Relaxed structures: P-3m1 PtS2(0001) on I41/a ZrGeO4(112)

4 cells of PtS2(0001) on 1 of ZrGeO4(112), with [1-100] along [11-1]; the film is strained by +2.3% and −3.2% in the plane and +0.9% along its normal. The learned potential PET-MAD placed the film on the substrate, for up to three pairs of terminations. DFT then relaxed up to 6 Å on each side of the interface, with the rest of the substrate held and the rest of the film rigid, and the same atoms of each slab alone.

The interface (14 Ge, 56 O, 20 Pt, 40 S and 14 Zr atoms), relaxed in r2SCAN+rVV10:
144
Lattice="6.3002 0 0 0 6.8852 0 0 0 57.6" pbc="T T F"
O 2.781 5.825 6.573
O 4.797 3.3 6.84
O 2.564 1.797 7.028
O 5.276 0.251 7.192
O 0.514 4.761 7.536
Ge 4.366 1.778 7.566
Zr 4.368 5.178 7.614
Zr 1.405 6.76 7.688
Ge 1.464 3.248 7.774
O 0.6 1.878 8.424
O 2.828 3.955 8.598
O 3.119 6.642 8.858
O 4.497 2.036 9.361
O 4.802 4.833 9.735
O 0.571 6.582 9.715
O 0.93 3.618 10.352
Zr 6.295 1.692 10.513
Ge 3.18 0.02 10.589
Zr 3.206 3.439 10.581
Ge 0.026 5.118 10.558
O 2.242 1.506 10.757
O 4.744 0.342 11.346
O 2.653 5.379 11.31
O 4.983 3.117 11.694
O 0.144 5.487 12.288
O 0.373 1.398 12.639
O 2.476 3.233 12.686
O 2.829 0.21 13.227
Zr 5.076 0 13.431
Ge 1.926 1.721 13.431
Ge 5.076 3.443 13.431
Zr 1.926 5.164 13.431
O 4.172 4.954 13.634
O 4.526 1.931 14.176
O 0.329 3.766 14.222
O 0.558 6.562 14.574
O 2.025 2.045 15.171
O 2.254 4.841 15.522
O 4.357 6.675 15.569
O 4.71 3.652 16.11
Ge 0.657 0 16.314
Zr 3.807 1.721 16.314
Zr 0.657 3.443 16.314
Ge 3.807 5.164 16.314
O 6.053 1.512 16.517
O 2.21 0.323 17.105
O 0.107 5.374 17.059
O 2.439 3.119 17.457
O 3.906 5.487 18.054
O 4.135 1.398 18.405
O 6.238 3.233 18.452
O 0.291 0.21 18.994
Zr 2.538 0 19.197
Ge 5.688 1.721 19.197
Ge 2.538 3.443 19.197
Zr 5.688 5.164 19.197
O 1.635 4.954 19.401
O 1.988 1.931 19.942
O 4.091 3.766 19.989
O 4.32 6.562 20.34
O 5.737 2.03 20.933
O 6.032 4.858 21.281
O 1.833 6.677 21.317
O 2.195 3.624 21.864
Zr 1.198 1.721 22.062
Zr 4.47 3.497 22.119
Ge 1.308 5.149 22.069
Ge 4.498 6.808 22.071
O 3.591 1.432 22.479
O 5.997 0.304 22.87
O 3.885 5.371 22.863
O 6.214 3.149 23.23
O 1.37 5.453 23.778
O 1.617 1.319 24.064
O 3.77 3.229 24.215
Ge 3.301 1.579 24.414
O 4.058 0.148 24.983
Zr 0.1 6.849 25.046
Ge 0.052 3.418 25.053
Zr 3.005 5.112 25.101
O 5.394 4.912 25.365
O 5.79 1.863 25.616
O 1.68 3.628 25.665
O 1.718 6.383 26.053
S 3.063 1.619 28.048
S 6.185 3.345 28.095
S 3.091 5.02 28.072
S 6.165 6.77 28.068
Pt 0.983 1.612 29.276
Pt 4.141 3.323 29.326
Pt 0.981 5.051 29.28
Pt 4.137 6.775 29.297
S 5.228 1.592 30.538
S 2.05 3.327 30.525
S 5.241 5.059 30.535
S 2.065 6.781 30.522
S 3.266 1.608 33.302
S 0.116 3.329 33.302
S 3.266 5.051 33.302
S 0.116 6.772 33.302
Pt 1.196 1.61 34.54
Pt 4.346 3.331 34.54
Pt 1.196 5.052 34.54
Pt 4.346 6.774 34.54
S 5.426 1.61 35.776
S 2.276 3.331 35.776
S 5.426 5.052 35.776
S 2.276 6.774 35.776
S 3.266 1.608 38.443
S 0.116 3.329 38.443
S 3.266 5.051 38.443
S 0.116 6.772 38.443
Pt 1.196 1.61 39.68
Pt 4.346 3.331 39.68
Pt 1.196 5.052 39.68
Pt 4.346 6.774 39.68
S 5.426 1.61 40.916
S 2.276 3.331 40.916
S 5.426 5.052 40.916
S 2.276 6.774 40.916
S 3.266 1.608 43.583
S 0.116 3.329 43.583
S 3.266 5.051 43.583
S 0.116 6.772 43.583
Pt 1.196 1.61 44.821
Pt 4.346 3.331 44.821
Pt 1.196 5.052 44.821
Pt 4.346 6.774 44.821
S 5.426 1.61 46.057
S 2.276 3.331 46.057
S 5.426 5.052 46.057
S 2.276 6.774 46.057
S 3.416 1.605 48.7
S 0.266 3.327 48.7
S 3.416 5.048 48.7
S 0.266 6.769 48.7
Pt 1.355 1.605 49.926
Pt 4.505 3.326 49.926
Pt 1.355 5.048 49.926
Pt 4.505 6.769 49.926
S 5.59 1.606 51.173
S 2.44 3.327 51.173
S 5.59 5.048 51.173
S 2.44 6.77 51.173

The strained slab of P-3m1 PtS2(0001) alone (20 Pt and 40 S atoms), relaxed in r2SCAN+rVV10:
60
Lattice="6.3002 0 0 0 6.8852 0 0 0 36" pbc="T T F"
S 3.088 1.613 6.506
S 6.239 3.334 6.506
S 3.088 5.056 6.507
S 6.239 6.777 6.507
Pt 1.024 1.613 7.753
Pt 4.174 3.334 7.752
Pt 1.024 5.056 7.753
Pt 4.174 6.777 7.753
S 5.262 1.614 8.978
S 2.112 3.335 8.978
S 5.262 5.056 8.977
S 2.112 6.778 8.978
S 3.25 1.616 11.623
S 0.1 3.337 11.623
S 3.25 5.058 11.623
S 0.1 6.78 11.623
Pt 1.18 1.617 12.861
Pt 4.33 3.339 12.861
Pt 1.18 5.06 12.861
Pt 4.33 6.781 12.861
S 5.411 1.617 14.097
S 2.26 3.339 14.097
S 5.411 5.06 14.097
S 2.26 6.781 14.097
S 3.25 1.616 16.764
S 0.1 3.337 16.764
S 3.25 5.058 16.764
S 0.1 6.78 16.764
Pt 1.18 1.617 18.001
Pt 4.33 3.339 18.001
Pt 1.18 5.06 18.001
Pt 4.33 6.781 18.001
S 5.411 1.617 19.237
S 2.26 3.339 19.237
S 5.411 5.06 19.237
S 2.26 6.781 19.237
S 3.25 1.616 21.904
S 0.1 3.337 21.904
S 3.25 5.058 21.904
S 0.1 6.78 21.904
Pt 1.18 1.617 23.142
Pt 4.33 3.339 23.142
Pt 1.18 5.06 23.142
Pt 4.33 6.781 23.142
S 5.411 1.617 24.378
S 2.26 3.339 24.378
S 5.411 5.06 24.378
S 2.26 6.781 24.378
S 3.401 1.613 27.021
S 0.251 3.335 27.021
S 3.401 5.056 27.021
S 0.251 6.777 27.021
Pt 1.339 1.613 28.247
Pt 4.489 3.334 28.247
Pt 1.339 5.056 28.247
Pt 4.489 6.777 28.247
S 5.574 1.613 29.494
S 2.424 3.335 29.494
S 5.574 5.056 29.494
S 2.424 6.777 29.494
